Relaxed crystal structures

Cs2LiAl3F12 (R-3m), relaxed in r2SCAN:
{"group": "R-3m", "cell": {"a": 6.974, "c": 17.488}, "sites": [["Cs", "6c", 0, 0, 0.373], ["Li", "3a", 0, 0, 0], ["Al", "9d", 0.5, 0, 0.5], ["F", "18h", 0.1255, 0.8745, 0.1821], ["F", "18h", 0.1385, 0.8615, 0.9317]]}
